Relaxed structures from a DFT study of the etch step (*Si)2(*SiH)SiH + H(g) → (*Si)(*SiH)SiH2 + *Si (H• breaking the Si-Si back bond; doped with P; P in place of a subsurface Si, two bonds from the site) on Si(100)-(2×1), with one H on each dimer atom

They can include metastable forms, forms that only their symmetry keeps from distorting, and reference structures, such as a clean host or a free molecule. Many lattices were held, and may come from another functional. Learned potentials proposed many of the starting structures, and made any amorphous part.

A slab (25 H, 1 P and 55 Si atoms), relaxed in r2SCAN+rVV10 with the first 32 atoms held:
81
Lattice="10.8715 0 0 0 10.8715 0 0 0 25" pbc="T T F"
H 0.806 0.806 6.005
H 6.239 0.804 6
H 1.912 1.912 6.005
H 7.35 1.914 6
H 3.524 3.524 6.005
H 8.957 3.522 6
H 4.63 4.63 6.005
H 10.068 4.632 6
H 0.804 6.239 6
H 6.242 6.242 6.005
H 7.348 7.348 6.005
H 1.914 7.35 6
H 3.522 8.957 6
H 8.959 8.959 6.005
H 4.632 10.068 6
H 10.066 10.066 6.005
Si 0 0 6.928
Si 5.436 0 6.928
Si 2.718 2.718 6.928
Si 8.154 2.718 6.928
Si 0 5.436 6.928
Si 5.436 5.436 6.928
Si 2.718 8.154 6.928
Si 8.154 8.154 6.928
Si 4.077 1.359 8.287
Si 9.513 1.359 8.287
Si 1.359 4.077 8.287
Si 6.795 4.077 8.287
Si 4.077 6.795 8.287
Si 9.513 6.795 8.287
Si 1.359 9.513 8.287
Si 6.795 9.513 8.287
Si 8.129 0.02 9.636
Si 5.461 2.698 9.642
Si 10.857 2.739 9.647
Si 8.192 5.394 9.647
Si 2.688 5.471 9.648
Si 0.023 8.121 9.638
Si 5.4 8.177 9.641
Si 2.736 10.865 9.638
Si 1.375 1.382 10.937
Si 4.078 4.086 10.921
Si 6.785 6.77 10.899
Si 9.502 9.495 10.901
Si 6.784 1.348 11.067
Si 9.545 4.079 11.101
Si 1.358 6.802 11.091
Si 4.061 9.523 11.058
P 5.392 5.472 12.189
Si 8.138 8.135 12.233
Si 10.865 10.859 12.217
Si 2.732 2.747 12.297
Si 8.133 2.722 12.44
Si 2.767 8.13 12.448
Si 0.037 5.432 12.532
Si 5.429 10.853 12.464
Si 6.657 4.185 13.632
Si 9.534 1.249 13.694
Si 4.006 1.398 13.731
Si 4.023 6.543 13.709
Si 9.427 6.86 13.726
Si 6.831 9.402 13.713
Si 1.292 9.554 13.691
Si 1.441 3.982 13.83
Si 5.829 7.594 14.821
Si 2.179 0.479 14.925
Si 0.437 2.148 14.916
Si 4.997 3.146 14.949
Si 7.583 5.957 14.877
Si 10.356 8.66 14.922
Si 8.623 10.335 14.916
Si 3.046 4.37 15.532
H 5.681 2.661 16.186
H 5.438 7.941 16.221
H 2.55 0.101 16.319
H 0.042 2.485 16.314
H 7.891 5.474 16.254
H 10.73 8.291 16.318
H 8.263 10.727 16.31
H 3.131 5.601 16.359
H 2.537 3.349 16.54

A slab (25 H, 1 P and 55 Si atoms), relaxed in r2SCAN+rVV10 with the first 32 atoms held:
81
Lattice="10.8715 0 0 0 10.8715 0 0 0 25" pbc="T T F"
H 0.806 0.806 6.006
H 6.239 0.804 6
H 1.912 1.912 6.006
H 7.35 1.914 6
H 3.524 3.524 6.006
H 8.957 3.522 6
H 4.63 4.63 6.006
H 10.068 4.632 6
H 0.804 6.239 6
H 6.242 6.242 6.006
H 7.348 7.348 6.006
H 1.914 7.35 6
H 3.522 8.957 6
H 8.959 8.959 6.006
H 4.632 10.068 6
H 10.066 10.066 6.006
Si 0 0 6.928
Si 5.436 0 6.928
Si 2.718 2.718 6.928
Si 8.154 2.718 6.928
Si 0 5.436 6.928
Si 5.436 5.436 6.928
Si 2.718 8.154 6.928
Si 8.154 8.154 6.928
Si 4.077 1.359 8.287
Si 9.513 1.359 8.287
Si 1.359 4.077 8.287
Si 6.795 4.077 8.287
Si 4.077 6.795 8.287
Si 9.513 6.795 8.287
Si 1.359 9.513 8.287
Si 6.795 9.513 8.287
Si 8.13 0.02 9.636
Si 5.462 2.697 9.642
Si 10.857 2.739 9.648
Si 8.194 5.394 9.647
Si 2.688 5.471 9.648
Si 0.023 8.12 9.639
Si 5.401 8.178 9.642
Si 2.736 10.866 9.639
Si 1.375 1.383 10.94
Si 4.079 4.085 10.92
Si 6.788 6.771 10.9
Si 9.503 9.496 10.902
Si 6.785 1.348 11.068
Si 9.546 4.079 11.103
Si 1.358 6.802 11.093
Si 4.063 9.525 11.059
P 5.394 5.471 12.187
Si 8.139 8.136 12.236
Si 10.866 10.858 12.219
Si 2.734 2.747 12.298
Si 8.133 2.722 12.441
Si 2.769 8.131 12.447
Si 0.038 5.432 12.535
Si 5.431 10.854 12.465
Si 6.657 4.186 13.632
Si 9.533 1.247 13.696
Si 4.007 1.397 13.732
Si 4.025 6.541 13.704
Si 9.428 6.86 13.729
Si 6.831 9.402 13.716
Si 1.292 9.553 13.692
Si 1.441 3.979 13.832
Si 5.827 7.593 14.823
Si 2.18 0.478 14.926
Si 0.436 2.145 14.918
Si 4.997 3.146 14.949
Si 7.582 5.957 14.878
Si 10.356 8.66 14.925
Si 8.622 10.334 14.92
Si 3.044 4.363 15.538
H 5.682 2.663 16.187
H 5.434 7.939 16.222
H 2.552 0.1 16.32
H 0.041 2.479 16.317
H 7.889 5.473 16.256
H 3.13 5.604 16.35
H 10.732 8.291 16.321
H 8.263 10.728 16.314
H 2.541 3.352 16.557
